Relaxed surfaces of CuIr2Pt2 (R-3m)

Miller indices refer to the conventional cell with roughly a = 2.7 Å, c = 65.6 Å. A slab's termination, or an adsorbate's site, needn't be the most stable one. Unless it was free, the lattice is the bulk crystal's, which may come from another functional.

A (0001) slab (2 Cu, 4 Ir and 4 Pt atoms), relaxed in RPBE:
10
Lattice="2.7595 0 0 -1.3797 2.3898 0 0 0 34.2868" pbc="T T F"
Pt 0 0 7.167
Cu 0 1.593 9.316
Pt 1.38 0.797 11.49
Ir 0 0 13.826
Ir 0 1.593 16.023
Ir 1.38 0.797 18.264
Ir 0 0 20.46
Pt 0 1.593 22.797
Cu 1.38 0.797 24.971
Pt 0 0 27.12

A (0001) slab with H added as an adsorbate (14 Cu, 1 H, 28 Ir and 28 Pt atoms), relaxed in RPBE with the first 35 atoms held:
71
Lattice="-1.3797 7.1694 0 -6.8987 2.3898 0 0 0 34.2868" pbc="T T F"
Pt 0 0 5.917
Pt -4.139 2.39 5.917
Pt -1.38 2.39 5.917
Pt -5.519 4.78 5.917
Pt -2.759 4.78 5.917
Pt -6.899 7.169 5.917
Pt -4.139 7.169 5.917
Cu -2.759 1.593 8.066
Cu -6.899 3.983 8.066
Cu -4.139 3.983 8.066
Cu -1.38 3.983 8.066
Cu -5.519 6.373 8.066
Cu -2.759 6.373 8.066
Cu -6.899 8.763 8.066
Pt -1.38 0.797 10.24
Pt -5.519 3.186 10.24
Pt -2.759 3.186 10.24
Pt -6.899 5.576 10.24
Pt -4.139 5.576 10.24
Pt -1.38 5.576 10.24
Pt -5.519 7.966 10.24
Ir 0 0 12.576
Ir -4.139 2.39 12.576
Ir -1.38 2.39 12.576
Ir -5.519 4.78 12.576
Ir -2.759 4.78 12.576
Ir -6.899 7.169 12.576
Ir -4.139 7.169 12.576
Ir -2.759 1.593 14.773
Ir -6.899 3.983 14.773
Ir -4.139 3.983 14.773
Ir -1.38 3.983 14.773
Ir -5.519 6.373 14.773
Ir -2.759 6.373 14.773
Ir -6.899 8.763 14.773
Ir -1.38 0.796 17.016
Ir -5.519 3.187 17.015
Ir -2.759 3.187 17.016
Ir -6.898 5.576 17.015
Ir -4.139 5.576 17.015
Ir -1.38 5.576 17.014
Ir -5.519 7.966 17.016
Ir 0 0 19.215
Ir -4.138 2.389 19.215
Ir -1.381 2.39 19.215
Ir -5.519 4.78 19.215
Ir -2.76 4.78 19.215
Ir -6.899 7.169 19.215
Ir -4.139 7.171 19.215
Pt -2.759 1.593 21.562
Pt -6.9 3.983 21.55
Pt -4.139 3.982 21.55
Pt -1.38 3.982 21.551
Pt -5.518 6.374 21.55
Pt -2.76 6.374 21.551
Pt -6.897 8.762 21.551
Cu -1.387 0.8 23.747
Cu -5.522 3.185 23.721
Cu -2.759 3.178 23.747
Cu -6.898 5.58 23.721
Cu -4.136 5.574 23.721
Cu -1.38 5.576 23.717
Cu -5.512 7.97 23.747
Pt -4.174 2.41 25.923
Pt -1.345 2.41 25.923
Pt -5.519 4.78 25.862
Pt -2.759 4.801 25.871
Pt -4.139 7.129 25.923
Pt -6.918 7.159 25.871
Pt -8.26 9.548 25.871
H -2.759 1.593 26.775

A (0001) slab with H added as an adsorbate (14 Cu, 1 H, 28 Ir and 28 Pt atoms), relaxed in RPBE with the first 35 atoms held:
71
Lattice="-1.3797 7.1694 0 -6.8987 2.3898 0 0 0 34.2868" pbc="T T F"
Pt 0 0 5.917
Pt -4.139 2.39 5.917
Pt -1.38 2.39 5.917
Pt -5.519 4.78 5.917
Pt -2.759 4.78 5.917
Pt -6.899 7.169 5.917
Pt -4.139 7.169 5.917
Cu -2.759 1.593 8.066
Cu -6.899 3.983 8.066
Cu -4.139 3.983 8.066
Cu -1.38 3.983 8.066
Cu -5.519 6.373 8.066
Cu -2.759 6.373 8.066
Cu -6.899 8.763 8.066
Pt -1.38 0.797 10.24
Pt -5.519 3.186 10.24
Pt -2.759 3.186 10.24
Pt -6.899 5.576 10.24
Pt -4.139 5.576 10.24
Pt -1.38 5.576 10.24
Pt -5.519 7.966 10.24
Ir 0 0 12.576
Ir -4.139 2.39 12.576
Ir -1.38 2.39 12.576
Ir -5.519 4.78 12.576
Ir -2.759 4.78 12.576
Ir -6.899 7.169 12.576
Ir -4.139 7.169 12.576
Ir -2.759 1.593 14.773
Ir -6.899 3.983 14.773
Ir -4.139 3.983 14.773
Ir -1.38 3.983 14.773
Ir -5.519 6.373 14.773
Ir -2.759 6.373 14.773
Ir -6.899 8.763 14.773
Ir -1.38 0.797 17.016
Ir -5.519 3.186 17.015
Ir -2.759 3.186 17.015
Ir -6.898 5.576 17.015
Ir -4.139 5.576 17.015
Ir -1.38 5.576 17.015
Ir -5.519 7.966 17.015
Ir -0.001 0 19.215
Ir -4.139 2.389 19.214
Ir -1.38 2.389 19.215
Ir -5.52 4.78 19.214
Ir -2.759 4.78 19.214
Ir -6.899 7.169 19.215
Ir -4.139 7.17 19.215
Pt -4.139 3.983 21.545
Pt -2.758 1.593 21.555
Pt -6.9 3.982 21.555
Pt -1.38 3.982 21.55
Pt -5.519 6.373 21.55
Pt -2.76 6.374 21.555
Pt -6.899 8.763 21.55
Cu -5.524 3.187 23.722
Cu -2.758 3.182 23.722
Cu -6.898 5.573 23.726
Cu -4.136 5.58 23.722
Cu -1.383 5.577 23.726
Cu -5.516 7.968 23.726
Cu -1.38 0.797 23.757
Pt -4.158 2.4 25.865
Pt -1.382 2.428 25.92
Pt -5.501 4.79 25.865
Pt -2.759 4.759 25.865
Pt -4.171 7.149 25.92
Pt -6.899 7.169 25.864
Pt -8.245 9.542 25.92
H -1.38 0.797 26.781

A (0001) slab with H added as an adsorbate (14 Cu, 1 H, 28 Ir and 28 Pt atoms), relaxed in RPBE with the first 35 atoms held:
71
Lattice="-1.3797 7.1694 0 -6.8987 2.3898 0 0 0 34.2868" pbc="T T F"
Pt 0 0 5.917
Pt -4.139 2.39 5.917
Pt -1.38 2.39 5.917
Pt -5.519 4.78 5.917
Pt -2.759 4.78 5.917
Pt -6.899 7.169 5.917
Pt -4.139 7.169 5.917
Cu -2.759 1.593 8.066
Cu -6.899 3.983 8.066
Cu -4.139 3.983 8.066
Cu -1.38 3.983 8.066
Cu -5.519 6.373 8.066
Cu -2.759 6.373 8.066
Cu -6.899 8.763 8.066
Pt -1.38 0.797 10.24
Pt -5.519 3.186 10.24
Pt -2.759 3.186 10.24
Pt -6.899 5.576 10.24
Pt -4.139 5.576 10.24
Pt -1.38 5.576 10.24
Pt -5.519 7.966 10.24
Ir 0 0 12.576
Ir -4.139 2.39 12.576
Ir -1.38 2.39 12.576
Ir -5.519 4.78 12.576
Ir -2.759 4.78 12.576
Ir -6.899 7.169 12.576
Ir -4.139 7.169 12.576
Ir -2.759 1.593 14.773
Ir -6.899 3.983 14.773
Ir -4.139 3.983 14.773
Ir -1.38 3.983 14.773
Ir -5.519 6.373 14.773
Ir -2.759 6.373 14.773
Ir -6.899 8.763 14.773
Ir -1.381 0.796 17.015
Ir -5.519 3.187 17.015
Ir -2.759 3.186 17.012
Ir -6.898 5.576 17.014
Ir -4.139 5.577 17.014
Ir -1.379 5.575 17.015
Ir -5.519 7.966 17.014
Ir 0 0 19.217
Ir -4.143 2.392 19.211
Ir -1.38 2.386 19.211
Ir -5.518 4.779 19.217
Ir -2.756 4.782 19.211
Ir -6.9 7.169 19.217
Ir -4.139 7.17 19.217
Pt -2.758 1.594 21.547
Pt -4.139 3.982 21.547
Pt -1.381 3.984 21.547
Pt -6.899 3.983 21.554
Pt -5.519 6.373 21.55
Pt -2.759 6.373 21.554
Pt -6.899 8.763 21.554
Cu -1.367 0.788 23.733
Cu -5.533 3.18 23.733
Cu -2.759 3.186 23.719
Cu -6.902 5.577 23.721
Cu -4.139 5.573 23.721
Cu -1.378 5.592 23.733
Cu -5.517 7.968 23.721
Pt -4.134 2.397 25.865
Pt -1.388 2.391 25.865
Pt -5.521 4.787 25.865
Pt -2.756 4.772 25.865
Pt -6.891 7.167 25.865
Pt -4.145 7.164 25.865
Pt 0 0 26.015
H 0 0 27.57

A (0001) slab with O2H added as an adsorbate (14 Cu, 1 H, 28 Ir, 2 O and 28 Pt atoms), relaxed in RPBE with the first 35 atoms held:
73
Lattice="-1.3797 7.1694 0 -6.8987 2.3898 0 0 0 34.2868" pbc="T T F"
Pt 0 0 5.917
Pt -4.139 2.39 5.917
Pt -1.38 2.39 5.917
Pt -5.519 4.78 5.917
Pt -2.759 4.78 5.917
Pt -6.899 7.169 5.917
Pt -4.139 7.169 5.917
Cu -2.759 1.593 8.066
Cu -6.899 3.983 8.066
Cu -4.139 3.983 8.066
Cu -1.38 3.983 8.066
Cu -5.519 6.373 8.066
Cu -2.759 6.373 8.066
Cu -6.899 8.763 8.066
Pt -1.38 0.797 10.24
Pt -5.519 3.186 10.24
Pt -2.759 3.186 10.24
Pt -6.899 5.576 10.24
Pt -4.139 5.576 10.24
Pt -1.38 5.576 10.24
Pt -5.519 7.966 10.24
Ir 0 0 12.576
Ir -4.139 2.39 12.576
Ir -1.38 2.39 12.576
Ir -5.519 4.78 12.576
Ir -2.759 4.78 12.576
Ir -6.899 7.169 12.576
Ir -4.139 7.169 12.576
Ir -2.759 1.593 14.773
Ir -6.899 3.983 14.773
Ir -4.139 3.983 14.773
Ir -1.38 3.983 14.773
Ir -5.519 6.373 14.773
Ir -2.759 6.373 14.773
Ir -6.899 8.763 14.773
Ir -1.381 0.796 17.013
Ir -5.52 3.188 17.014
Ir -2.76 3.186 17.014
Ir -6.899 5.576 17.014
Ir -4.14 5.576 17.014
Ir -1.379 5.576 17.013
Ir -5.52 7.966 17.014
Ir -0.001 0 19.214
Ir -4.144 2.392 19.211
Ir -1.381 2.386 19.212
Ir -5.519 4.778 19.215
Ir -2.758 4.781 19.21
Ir -6.902 7.169 19.215
Ir -4.14 7.171 19.215
Pt -2.758 1.59 21.549
Pt -4.15 3.977 21.55
Pt -5.525 6.373 21.544
Pt -6.906 3.982 21.551
Pt -1.388 3.99 21.551
Pt -2.764 6.37 21.55
Pt -6.903 8.763 21.552
Cu -1.352 0.769 23.741
Cu -5.566 3.166 23.742
Cu -2.77 3.18 23.698
Cu -6.914 5.578 23.705
Cu -4.151 5.57 23.705
Cu -1.388 5.623 23.748
Cu -5.524 7.967 23.707
Pt -4.138 2.395 25.843
Pt -1.405 2.393 25.837
Pt -5.533 4.792 25.841
Pt -2.772 4.757 25.841
Pt -6.896 7.16 25.841
Pt -4.161 7.157 25.843
Pt -1.396 7.163 26.039
O -6.756 2.432 28.075
O -2.474 7.067 28.765
H -2.523 6.097 28.9
